Relaxed structures from a DFT study of interstitial H in amorphous In-Ga-Zn oxide (In:Ga:Zn = 1:3:2)

They can include metastable forms and reference structures, such as a clean host or a free molecule. Learned potentials proposed many of the starting structures, and made any amorphous part.

A periodic cell (Ga36HIn12O96Zn24, charge -1), relaxed in r2SCAN:
169
Lattice="12.777 0 0 0 12.777 0 0 0 12.777" pbc="T T T"
O 7.383 0.857 0.024
O 10.187 9.084 0.052
O 10.338 1.195 0.344
O 2.827 7.223 0.263
O 0.696 12.596 0.299
Ga 6.792 2.593 0.371
O 0.541 9.451 0.35
O 8.745 11.323 0.363
O 5.177 8.408 0.74
Ga 2.385 5.17 0.813
O 3.627 0.931 1.037
O 1.49 3.317 1.095
O 3.169 10.18 1.139
Zn 1.682 1.166 1.234
Zn 1.32 10.998 1.202
O 9.787 6.326 1.311
O 5.805 11.421 1.324
Ga 7.408 12.285 1.279
Zn 8.273 5.097 1.404
In 11.768 5.783 1.461
Ga 6.806 7.884 1.58
Ga 3.5 8.444 1.58
O 6.637 6.038 1.689
Zn 4.219 2.734 1.835
O 1.035 6.024 1.822
Zn 11.418 0.547 1.901
O 3.798 4.676 1.88
In 9.752 10.005 1.917
O 6.183 2.557 2.121
O 11.379 11.399 2.186
In 4.051 11.911 2.358
O 8.023 8.994 2.546
O 0.301 1.511 2.582
Ga 0.473 3.344 2.686
O 8.639 3.791 2.776
O 11.547 4.052 2.772
O 1.98 12.092 2.876
O 8.104 12.007 2.953
In 5.04 5.894 3.115
O 3.31 7.521 3.114
O 11.14 8.95 3.2
O 10.305 1.247 3.356
Ga 10.141 3.016 3.447
O 5.999 7.83 3.535
Ga 7.082 3.202 3.589
O 3.318 2.27 3.725
O 5.314 0.039 3.799
O 3.848 10.371 3.837
Ga 11.827 10.598 3.792
In 1.556 6.46 3.905
Zn 1.571 0.971 4.034
O 1.293 4.284 4.03
O 12.168 6.47 4.053
Ga 6.733 11.768 4.155
O 6.051 4.512 4.329
Ga 7.515 8.635 4.377
Zn 4.471 8.706 4.39
Zn 9.392 0.025 4.45
Ga 2.992 3.831 4.641
O 0.649 10.237 4.557
Ga 2.32 11.045 4.566
Ga 10.849 7.837 4.659
O 3.606 5.547 4.841
O 10.516 11.278 4.944
Zn 4.285 1.079 5.042
O 7.825 2.294 5
O 9.183 8.763 5.134
O 6.61 10.173 5.117
O 0.338 1.966 5.238
O 10.413 3.531 5.24
Ga 11.521 5.076 5.158
O 10.09 6.258 5.36
O 2.615 12.773 5.447
H 12.309 1.43 5.48
O 7.702 12.489 5.626
O 1.625 7.315 5.81
O 7.197 7.281 5.977
Zn 6.259 5.064 6.118
Ga 8.866 3.266 6.233
O 4.498 8.177 6.248
Zn 0.769 9.027 6.167
O 5.365 2.054 6.307
O 11.464 8.761 6.26
Ga 10.034 10.079 6.274
O 2.65 3.441 6.432
O 2.531 10.4 6.382
Ga 6.991 1.208 6.589
Ga 0.863 3.035 6.628
O 12.583 4.569 6.603
Ga 8.813 6.539 6.623
O 8.086 4.823 6.774
In 3.243 6.465 6.871
Ga 6.985 11.064 6.872
Ga 11.555 0.181 7.088
Ga 6.112 8.105 7.177
Ga 2.298 12.176 7.268
O 8.561 10.328 7.427
O 8.377 2.024 7.51
Zn 4.089 2.721 7.542
Ga 3.761 9.582 7.493
O 5.092 5.525 7.575
O 0.53 12.159 7.744
O 5.735 9.884 7.788
O 10.941 11.223 7.792
O 6.37 12.573 7.815
O 3.241 0.864 8.054
O 9.547 7.256 8.097
O 0.604 9.136 8.141
Zn 11.298 8.074 8.231
O 0.735 2.381 8.336
Zn 0.253 5.174 8.342
O 3.144 8.144 8.441
O 10.889 1.177 8.607
O 2.076 5.821 8.62
Ga 12.569 10.696 8.731
O 3.402 11.098 8.668
Zn 4.733 12.584 8.824
O 6.452 7.632 8.916
Ga 1.423 7.671 9.072
O 12.427 6.814 9.231
Zn 9.046 1.575 9.264
Ga 5.821 5.911 9.265
In 9.463 10.793 9.316
Zn 2.272 1.859 9.392
Ga 11.921 2.407 9.403
O 3.964 3.311 9.408
Zn 8.466 7.283 9.697
O 11.213 9.542 9.716
Zn 6.213 9.495 9.809
O 12.451 4.124 9.926
O 7.482 5.405 9.851
Zn 3.041 4.988 10.139
O 8.271 9.283 10.129
O 7.056 2.498 10.183
O 9.772 3.121 10.393
In 2.608 10.244 10.429
O 0.663 11.211 10.379
O 8.786 12.64 10.379
Ga 5.266 2.654 10.541
O 5.002 0.754 10.575
Ga 8.128 3.944 10.675
O 4.657 5.906 10.657
O 1.535 8.435 10.771
In 11.553 5.735 10.914
O 4.456 9.152 10.857
Zn 6.867 0.104 10.978
O 12.408 1.621 11.025
O 9.679 6.53 11.088
O 6.499 10.964 11.219
O 2.306 1.783 11.286
Ga 12.751 12.634 11.422
O 11.132 11.694 11.519
Zn 4.428 7.422 11.746
In 11.825 9.676 11.704
O 3.38 11.675 11.738
O 1.969 4.938 11.768
Ga 3.639 0.695 11.938
In 0.713 3.257 11.87
Zn 8.04 9.844 11.973
Ga 9.656 12.636 12.097
Zn 10.228 2.933 12.34
O 5.152 2.881 12.352
O 12.292 7.002 12.417
Ga 1.154 7.809 12.493
In 4.925 10.406 12.504
O 8.168 3.768 12.608
O 11.649 4.265 12.594
Ga 9.416 7.415 12.659
O 7.684 8.059 12.691

A periodic cell (Ga36HIn12O96Zn24, charge -1), relaxed in HSE06:
169
Lattice="12.777 0 0 0 12.777 0 0 0 12.777" pbc="T T T"
O 7.373 0.85 0.038
O 10.214 9.077 0.076
O 10.337 1.189 0.333
O 2.807 7.221 0.257
O 0.537 9.45 0.31
O 0.726 12.583 0.285
Ga 6.786 2.584 0.382
O 8.746 11.316 0.361
O 5.178 8.402 0.735
Ga 2.372 5.156 0.819
O 3.628 0.914 1.038
O 1.478 3.304 1.093
O 3.176 10.159 1.144
Zn 1.349 10.985 1.171
Zn 1.683 1.141 1.26
O 9.808 6.307 1.284
O 5.795 11.416 1.309
Ga 7.404 12.269 1.278
Zn 8.269 5.105 1.407
In 11.777 5.74 1.408
Ga 6.806 7.891 1.585
Ga 3.502 8.422 1.568
O 6.635 6.052 1.699
Zn 4.225 2.729 1.829
O 1.023 5.995 1.834
Zn 11.385 0.553 1.923
O 3.795 4.678 1.873
In 9.755 9.994 1.922
O 6.189 2.573 2.133
O 11.349 11.398 2.206
In 4.058 11.89 2.364
O 0.297 1.504 2.591
O 8.025 9.001 2.551
Ga 0.468 3.336 2.684
O 11.545 4.038 2.724
O 8.634 3.82 2.798
O 8.099 12.021 2.947
O 1.998 12.092 2.867
In 5.033 5.894 3.106
O 3.31 7.5 3.099
O 11.131 8.942 3.209
O 10.275 1.278 3.355
Ga 10.139 3.047 3.452
O 6.002 7.835 3.538
Ga 7.079 3.229 3.599
O 3.32 2.274 3.725
O 5.309 0.014 3.798
O 3.831 10.357 3.833
Ga 11.815 10.587 3.8
In 1.553 6.44 3.908
Zn 1.572 0.967 4.041
O 1.289 4.271 4.027
O 12.183 6.46 4.104
Ga 6.753 11.79 4.16
O 6.045 4.54 4.33
Ga 7.511 8.649 4.376
Zn 4.458 8.692 4.381
Zn 9.425 0.04 4.483
Ga 2.986 3.829 4.639
O 0.644 10.251 4.552
Ga 2.316 11.046 4.562
Ga 10.857 7.831 4.666
O 3.591 5.543 4.837
O 10.491 11.246 4.934
Zn 4.288 1.073 5.027
O 7.813 2.329 5.015
O 9.173 8.736 5.148
O 6.63 10.194 5.117
O 0.343 1.955 5.249
O 10.41 3.557 5.242
Ga 11.525 5.09 5.208
O 10.098 6.267 5.383
O 2.615 12.764 5.444
H 12.308 1.435 5.477
O 7.704 12.51 5.629
O 1.646 7.325 5.79
O 7.187 7.286 5.991
Zn 6.286 5.13 6.107
Ga 8.861 3.287 6.238
O 4.5 8.189 6.246
Zn 0.769 9.026 6.16
O 5.363 2.026 6.31
O 11.46 8.764 6.255
Ga 10.025 10.065 6.274
O 2.652 3.424 6.421
O 2.528 10.405 6.38
Ga 6.997 1.218 6.599
Ga 0.871 3.025 6.625
O 12.592 4.555 6.623
Ga 8.817 6.571 6.627
O 8.1 4.85 6.779
In 3.246 6.483 6.863
Ga 6.987 11.072 6.869
Ga 11.508 0.19 7.059
Ga 6.101 8.11 7.184
Ga 2.284 12.173 7.261
O 8.561 10.343 7.424
O 8.376 2.045 7.515
Zn 4.084 2.703 7.534
Ga 3.758 9.59 7.484
O 5.099 5.568 7.569
O 0.524 12.156 7.732
O 5.732 9.89 7.78
O 10.934 11.216 7.801
O 6.375 12.571 7.815
O 3.241 0.846 8.049
O 9.547 7.289 8.097
O 0.58 9.132 8.138
Zn 11.31 8.085 8.246
O 0.767 2.395 8.34
Zn 0.273 5.163 8.359
O 3.132 8.152 8.415
O 10.898 1.183 8.626
O 2.086 5.832 8.612
Ga 12.569 10.71 8.722
O 3.399 11.09 8.666
Zn 4.734 12.578 8.819
O 6.456 7.646 8.919
Ga 1.422 7.676 9.059
O 12.435 6.808 9.232
Zn 9.068 1.592 9.266
Ga 5.825 5.929 9.263
In 9.463 10.792 9.305
Zn 2.295 1.847 9.395
Ga 11.966 2.385 9.392
O 3.968 3.297 9.405
Zn 8.473 7.292 9.698
O 11.215 9.562 9.733
Zn 6.209 9.502 9.806
O 12.434 4.114 9.92
O 7.471 5.414 9.869
Zn 3.048 4.986 10.133
O 8.277 9.304 10.131
O 7.027 2.503 10.193
O 9.731 3.136 10.406
In 2.608 10.25 10.418
O 0.671 11.222 10.364
O 8.794 12.627 10.383
O 4.992 0.738 10.588
Ga 5.245 2.634 10.558
O 4.655 5.915 10.643
Ga 8.091 3.941 10.688
O 1.566 8.435 10.75
In 11.549 5.725 10.898
O 4.45 9.157 10.857
Zn 6.87 0.099 10.994
O 12.436 1.618 11.023
O 9.704 6.558 11.083
O 6.485 10.959 11.228
O 2.314 1.772 11.288
Ga 12.769 12.633 11.421
O 11.15 11.706 11.533
Zn 4.409 7.424 11.736
In 11.807 9.704 11.708
O 3.373 11.655 11.743
O 1.982 4.907 11.772
Ga 3.627 0.673 11.948
In 0.721 3.247 11.872
Zn 8.027 9.848 11.974
Ga 9.661 12.625 12.097
Zn 10.22 2.923 12.322
O 5.148 2.869 12.365
O 12.321 6.961 12.401
Ga 1.151 7.814 12.458
In 4.915 10.398 12.503
O 8.142 3.768 12.619
O 11.655 4.248 12.563
Ga 9.432 7.421 12.66
O 7.706 8.068 12.711

A periodic cell (Ga36HIn12O96Zn24, charge -1), relaxed in r2SCAN:
169
Lattice="12.777 0 0 0 12.777 0 0 0 12.777" pbc="T T T"
O 10.193 9.064 0.057
O 2.81 7.203 0.205
O 10.396 1.179 0.292
O 0.53 9.452 0.323
O 8.74 11.304 0.328
Ga 6.815 2.568 0.351
O 0.59 12.694 0.409
O 5.184 8.375 0.68
Ga 2.388 5.153 0.79
O 3.619 0.915 1.058
O 3.198 10.143 1.059
Zn 1.337 10.985 1.125
O 1.473 3.201 1.16
Ga 7.405 12.268 1.249
O 9.807 6.293 1.271
O 5.807 11.402 1.267
Zn 8.277 5.087 1.39
In 11.78 5.74 1.462
Ga 6.801 7.869 1.541
Ga 3.504 8.417 1.513
Zn 1.711 0.98 1.68
O 6.651 6.031 1.675
Zn 4.244 2.739 1.83
O 3.836 4.698 1.791
O 1.04 5.975 1.801
Zn 11.462 0.528 1.878
In 9.712 9.982 1.909
O 6.229 2.53 2.096
O 11.302 11.39 2.213
In 4.061 11.854 2.322
O 8.005 8.951 2.543
Ga 0.525 3.322 2.748
O 1.967 12.006 2.728
O 8.632 3.865 2.834
O 11.574 4.035 2.856
O 8.07 11.943 2.923
O 0.283 1.493 2.963
In 5.031 5.891 3.075
O 3.257 7.55 3.059
O 10.152 1.234 3.173
O 11.103 8.919 3.202
Ga 10.111 2.994 3.411
O 5.933 7.834 3.496
Ga 7.063 3.202 3.583
O 3.526 2.441 3.701
O 3.78 10.381 3.834
Ga 11.767 10.572 3.795
O 5.275 12.766 3.797
In 1.563 6.47 3.882
O 12.178 6.442 4.004
O 1.335 4.308 4.056
Ga 6.712 11.749 4.151
O 6.028 4.514 4.313
Ga 7.447 8.576 4.362
Zn 4.387 8.7 4.362
Zn 9.395 12.746 4.351
Ga 2.238 11.14 4.474
Ga 10.868 7.75 4.624
O 0.58 10.316 4.604
Ga 3.059 3.885 4.674
O 3.614 5.638 4.778
Zn 4.161 1.085 4.935
Zn 0.808 1.242 4.856
O 10.394 11.173 4.92
O 7.802 2.276 4.981
Ga 11.568 4.988 5.108
O 9.128 8.573 5.138
O 6.62 10.142 5.099
O 10.447 3.38 5.251
O 10.128 6.158 5.332
O 2.394 0.07 5.371
O 11.592 0.73 5.596
H 11.279 1.657 5.579
O 7.702 12.45 5.604
O 1.579 7.326 5.798
O 7.128 7.222 5.96
Zn 6.294 5.147 6.062
Zn 0.767 9.053 6.144
Ga 8.837 3.243 6.213
O 4.424 8.166 6.21
O 11.428 8.739 6.238
Ga 9.935 9.945 6.192
O 5.323 1.935 6.268
O 2.555 10.471 6.331
Ga 0.973 2.964 6.48
O 2.76 3.736 6.522
Ga 8.818 6.555 6.543
Ga 6.965 1.148 6.554
O 12.623 4.519 6.552
O 8.104 4.819 6.738
In 3.186 6.406 6.838
Ga 6.968 10.987 6.859
Ga 5.981 7.918 7.214
Ga 2.335 12.187 7.217
Ga 11.706 0.16 7.328
Ga 3.746 9.582 7.441
O 8.592 10.319 7.411
O 8.349 1.983 7.481
Zn 4.105 2.71 7.487
O 5.178 5.758 7.54
O 5.726 9.797 7.755
O 0.573 12.178 7.779
O 6.382 12.503 7.815
O 10.976 11.319 7.876
O 3.261 0.863 8.005
O 9.519 7.276 8.037
O 0.611 9.166 8.109
Zn 11.288 8.036 8.199
O 0.815 2.467 8.313
Zn 0.292 5.128 8.286
O 10.92 1.406 8.408
O 3.124 8.168 8.424
O 2.087 5.829 8.639
O 3.402 11.1 8.64
Ga 12.574 10.668 8.783
Zn 4.74 12.574 8.817
O 6.487 7.627 8.976
Ga 1.415 7.667 9.041
Zn 9.056 1.591 9.225
O 12.434 6.798 9.17
Ga 5.836 5.906 9.308
In 9.466 10.787 9.307
Zn 2.313 1.881 9.356
Ga 12.014 2.471 9.361
O 4.027 3.322 9.368
Zn 8.477 7.277 9.66
O 11.214 9.518 9.695
O 7.489 5.353 9.844
Zn 6.214 9.5 9.76
O 12.485 4.154 9.929
Zn 3.026 4.95 10.145
O 8.295 9.289 10.114
O 7.066 2.43 10.196
O 8.825 12.657 10.331
O 9.777 3.097 10.367
In 2.609 10.235 10.386
O 0.662 11.229 10.403
Ga 5.265 2.619 10.537
O 4.97 0.732 10.583
Ga 8.129 3.896 10.67
O 4.641 5.882 10.663
O 1.491 8.454 10.735
O 4.449 9.15 10.819
Zn 6.876 0.123 10.932
In 11.585 5.73 10.899
O 12.399 1.596 10.959
O 9.708 6.542 11.043
O 2.304 1.779 11.243
O 6.5 10.974 11.161
O 11.127 11.678 11.501
Ga 12.742 12.641 11.482
Zn 4.44 7.42 11.716
In 11.803 9.66 11.692
O 3.324 11.674 11.727
O 1.963 4.845 11.778
In 0.729 3.15 11.944
Zn 8.021 9.833 11.948
Ga 3.586 0.692 11.97
Ga 9.649 12.633 12.08
O 5.175 2.868 12.344
Zn 10.248 2.916 12.307
O 12.296 6.992 12.406
In 4.915 10.415 12.444
Ga 1.148 7.813 12.458
O 8.194 3.745 12.6
O 11.669 4.232 12.6
Ga 9.432 7.396 12.631
O 7.701 8.045 12.665
O 7.43 0.838 12.767

A periodic cell (Ga36HIn12O96Zn24, charge -1), relaxed in HSE06:
169
Lattice="12.777 0 0 0 12.777 0 0 0 12.777" pbc="T T T"
O 7.418 0.826 0.004
O 10.215 9.05 0.076
O 2.789 7.2 0.202
O 10.387 1.171 0.29
O 0.522 9.452 0.286
O 8.743 11.294 0.331
Ga 6.807 2.556 0.359
O 0.611 12.677 0.395
O 5.182 8.363 0.678
Ga 2.375 5.148 0.797
O 3.617 0.902 1.067
O 3.201 10.119 1.062
Zn 1.359 10.974 1.099
O 1.47 3.202 1.156
O 9.824 6.272 1.241
Ga 7.398 12.246 1.246
O 5.795 11.393 1.261
Zn 8.274 5.087 1.385
In 11.786 5.688 1.386
Ga 6.799 7.867 1.538
Ga 3.501 8.394 1.507
Zn 1.705 0.959 1.685
O 6.65 6.037 1.685
Zn 4.245 2.74 1.839
O 3.831 4.708 1.789
O 1.02 5.954 1.813
Zn 11.425 0.529 1.901
In 9.72 9.955 1.912
O 6.231 2.547 2.104
O 11.269 11.385 2.234
In 4.058 11.833 2.324
O 7.999 8.957 2.536
Ga 0.52 3.319 2.738
O 11.57 4.004 2.746
O 1.976 11.988 2.721
O 8.632 3.882 2.842
O 8.05 11.957 2.923
O 0.284 1.491 2.958
O 3.249 7.526 3.049
In 5.025 5.887 3.073
O 10.143 1.261 3.193
O 11.107 8.913 3.216
Ga 10.122 3.024 3.4
O 5.931 7.83 3.498
Ga 7.066 3.223 3.585
O 3.532 2.455 3.709
O 3.766 10.365 3.828
Ga 11.758 10.568 3.807
O 5.254 12.742 3.796
In 1.55 6.451 3.884
O 1.322 4.297 4.055
O 12.18 6.418 4.075
Ga 6.708 11.76 4.154
O 6.034 4.537 4.311
Zn 9.389 12.745 4.344
Ga 7.437 8.585 4.354
Zn 4.369 8.682 4.353
Ga 2.236 11.139 4.47
Ga 10.87 7.744 4.635
O 0.575 10.326 4.605
Ga 3.042 3.886 4.68
Zn 0.805 1.234 4.849
O 3.604 5.633 4.785
Zn 4.167 1.09 4.926
O 10.395 11.178 4.93
O 7.793 2.302 4.988
O 9.12 8.577 5.112
O 6.634 10.154 5.1
O 10.449 3.417 5.239
Ga 11.56 5.015 5.195
O 2.394 0.062 5.363
O 10.123 6.177 5.375
O 11.575 0.734 5.611
H 11.279 1.66 5.591
O 7.692 12.465 5.599
O 1.597 7.339 5.778
O 7.136 7.236 5.975
Zn 6.303 5.171 6.059
Zn 0.766 9.056 6.14
Ga 8.837 3.253 6.207
O 4.436 8.179 6.21
O 11.411 8.748 6.237
Ga 9.912 9.932 6.167
O 5.328 1.922 6.276
O 2.562 10.48 6.331
Ga 0.975 2.949 6.495
O 2.757 3.714 6.52
Ga 6.972 1.155 6.561
O 12.624 4.502 6.593
Ga 8.808 6.56 6.571
O 8.106 4.823 6.746
In 3.194 6.438 6.832
Ga 6.974 10.995 6.856
Ga 5.982 7.929 7.217
Ga 2.331 12.189 7.205
Ga 11.709 0.168 7.337
Ga 3.751 9.593 7.435
O 8.605 10.342 7.402
O 8.364 1.986 7.471
Zn 4.101 2.7 7.485
O 5.179 5.779 7.54
O 5.731 9.804 7.752
O 0.576 12.18 7.767
O 6.392 12.502 7.814
O 10.984 11.349 7.921
O 3.267 0.846 7.999
O 9.518 7.298 8.044
O 0.593 9.172 8.104
Zn 11.293 8.05 8.208
O 0.844 2.463 8.332
Zn 0.324 5.132 8.304
O 10.94 1.426 8.411
O 3.117 8.175 8.393
O 2.107 5.849 8.633
O 3.403 11.093 8.643
Ga 12.577 10.681 8.789
Zn 4.745 12.567 8.811
O 6.49 7.636 8.975
Ga 1.42 7.682 9.03
Zn 9.073 1.598 9.222
O 12.447 6.807 9.166
Ga 5.842 5.92 9.305
In 9.468 10.791 9.299
Zn 2.34 1.863 9.366
Ga 12.05 2.468 9.36
O 4.023 3.301 9.376
Zn 8.479 7.289 9.666
O 11.217 9.533 9.711
Zn 6.208 9.506 9.761
O 12.468 4.16 9.91
O 7.481 5.356 9.856
Zn 3.038 4.95 10.141
O 8.299 9.312 10.113
O 7.045 2.433 10.194
O 8.832 12.648 10.336
O 9.745 3.102 10.37
In 2.614 10.252 10.387
O 0.673 11.249 10.391
Ga 5.254 2.599 10.547
O 4.965 0.715 10.591
Ga 8.102 3.89 10.678
O 4.645 5.889 10.651
O 1.526 8.463 10.717
O 4.443 9.156 10.822
Zn 6.877 0.114 10.948
In 11.582 5.733 10.872
O 12.409 1.606 10.967
O 9.729 6.564 11.035
O 6.487 10.964 11.177
O 2.303 1.754 11.252
O 11.141 11.691 11.511
Ga 12.755 12.649 11.48
Zn 4.422 7.421 11.71
In 11.783 9.689 11.698
O 3.327 11.662 11.742
O 1.978 4.823 11.781
In 0.746 3.144 11.947
Zn 8.009 9.834 11.949
Ga 3.586 0.679 11.986
Ga 9.651 12.62 12.084
O 5.17 2.845 12.349
Zn 10.253 2.899 12.281
O 12.324 6.957 12.382
Ga 1.145 7.822 12.424
In 4.906 10.401 12.45
O 11.678 4.217 12.546
O 8.169 3.739 12.602
Ga 9.441 7.395 12.628
O 7.716 8.047 12.673
